Relaxed surfaces of MgZrO3 (R-3)

Miller indices refer to the conventional cell with roughly a = 5.4 Å, c = 14.2 Å. A slab's termination, or an adsorbate's site, needn't be the most stable one. Unless it was free, the lattice is the bulk crystal's, which may come from another functional.

A (0001) slab with H added as an adsorbate (1 H, 4 Mg, 12 O and 4 Zr atoms, net moment 1 μB), relaxed in r2SCAN with the first 11 atoms held:
21
Lattice="5.3351 0 0 -2.6676 4.6204 0 0 0 23.821" pbc="T T F"
Mg 0 0 6.89
O 1.869 0.096 7.156
O 4.318 1.571 7.156
O 1.816 2.954 7.156
Zr 0 3.08 7.978
Zr 2.668 1.54 8.548
O 0.822 1.673 9.447
O -1.63 3.072 9.447
O 0.808 4.495 9.447
Mg 0 0 10.389
Mg 0 3.08 10.932
O -0.699 1.473 11.918
O 1.702 3.201 12.03
O -0.964 4.427 12.079
Zr 2.68 1.478 12.947
Zr 2.613 4.601 13.432
Mg -0.058 2.996 13.571
O 0.952 1.481 14.208
O 3.449 2.88 14.196
O 0.702 4.584 14.508
H 3.086 0.124 15.414

A (0001) slab with H added as an adsorbate (1 H, 4 Mg, 12 O and 4 Zr atoms, net moment 1 μB), relaxed in r2SCAN with the first 11 atoms held:
21
Lattice="5.3351 0 0 -2.6676 4.6204 0 0 0 23.821" pbc="T T F"
Mg 0 0 6.89
O 1.869 0.096 7.156
O 4.318 1.571 7.156
O 1.816 2.954 7.156
Zr 0 3.08 7.978
Zr 2.668 1.54 8.548
O 0.822 1.673 9.447
O -1.63 3.072 9.447
O 0.808 4.495 9.447
Mg 0 0 10.389
Mg 0 3.08 10.932
O 1.63 0.021 11.868
O 4.508 1.393 11.865
O 1.871 3.209 11.865
Zr 2.67 1.555 12.762
Zr 0.022 0.003 13.335
O 3.521 0.114 14.171
O 1.019 1.518 14.159
O 3.483 2.984 14.151
Mg 0.001 3.068 14.586
H 0.478 4.493 16.023

A (0001) slab (4 Mg, 12 O and 4 Zr atoms), relaxed in HSE06+D4 with the first 11 atoms held:
20
Lattice="5.3351 0 0 -2.6676 4.6204 0 0 0 23.821" pbc="T T F"
Mg 0 0 6.89
O 1.869 0.096 7.156
O 4.318 1.571 7.156
O 1.816 2.954 7.156
Zr 0 3.08 7.978
Zr 2.668 1.54 8.548
O 0.822 1.673 9.447
O -1.63 3.072 9.447
O 0.808 4.495 9.447
Mg 0 0 10.389
Mg 0 3.08 10.932
O 1.629 0.011 11.866
O 4.511 1.405 11.866
O 1.863 3.204 11.866
Zr 2.668 1.54 12.758
Zr 0 0 13.314
O 3.521 0.126 14.123
O 1.016 1.508 14.123
O 3.465 2.987 14.123
Mg 0 3.08 14.362

A (0001) slab with H added as an adsorbate (1 H, 4 Mg, 12 O and 4 Zr atoms, net moment 1 μB), relaxed in HSE06+D4 with the first 11 atoms held:
21
Lattice="5.3351 0 0 -2.6676 4.6204 0 0 0 23.821" pbc="T T F"
Mg 0 0 6.89
O 1.869 0.096 7.156
O 4.318 1.571 7.156
O 1.816 2.954 7.156
Zr 0 3.08 7.978
Zr 2.668 1.54 8.548
O 0.822 1.673 9.447
O -1.63 3.072 9.447
O 0.808 4.495 9.447
Mg 0 0 10.389
Mg 0 3.08 10.932
O -0.705 1.464 11.898
O 1.711 3.201 12.016
O -0.959 4.437 12.063
Zr 2.686 1.481 12.92
Zr 2.618 4.603 13.39
Mg -0.053 2.997 13.581
O 0.956 1.472 14.168
O 3.448 2.884 14.158
O 0.719 4.596 14.472
H 3.125 0.147 15.379
